Relaxed structures: Fm-3m LaS(100) on I-42d CdSnP2(100)

4 cells of LaS(100) on 1 of CdSnP2(100), with [001] along [010]; the film is strained by +0.8% and −1.4% in the plane and +0.3% along its normal. The learned potential PET-MAD placed the film on the substrate, for up to three pairs of terminations. DFT then relaxed up to 6 Å on each side of the interface, with the rest of the substrate held and the rest of the film rigid, and the same atoms of each slab alone.

The strained slab of Fm-3m LaS(100) alone (16 La and 16 S atoms), relaxed in r2SCAN+rVV10:
32
Lattice="5.9115 0 0 0 11.5636 0 0 0 22.4" pbc="T T F"
S 3.179 2.763 6.696
S 0.224 5.654 6.696
S 3.18 8.545 6.696
S 0.224 11.436 6.696
La 0.223 2.763 6.949
La 3.18 5.654 6.948
La 0.223 8.545 6.948
La 3.179 11.436 6.949
La 3.18 2.762 9.729
La 0.223 5.653 9.729
La 3.18 8.544 9.729
La 0.224 11.435 9.729
S 0.225 2.763 9.755
S 3.18 5.653 9.754
S 0.225 8.544 9.754
S 3.181 11.435 9.755
La 0.227 2.761 12.663
S 3.179 2.761 12.654
S 0.223 5.652 12.654
La 3.182 5.652 12.663
La 0.227 8.543 12.663
S 3.179 8.543 12.654
S 0.223 11.434 12.654
La 3.182 11.433 12.663
La 3.178 2.761 15.463
La 0.222 5.652 15.463
La 3.178 8.543 15.463
La 0.222 11.434 15.463
S 0.223 2.762 15.715
S 3.179 5.652 15.715
S 0.223 8.543 15.715
S 3.179 11.434 15.715
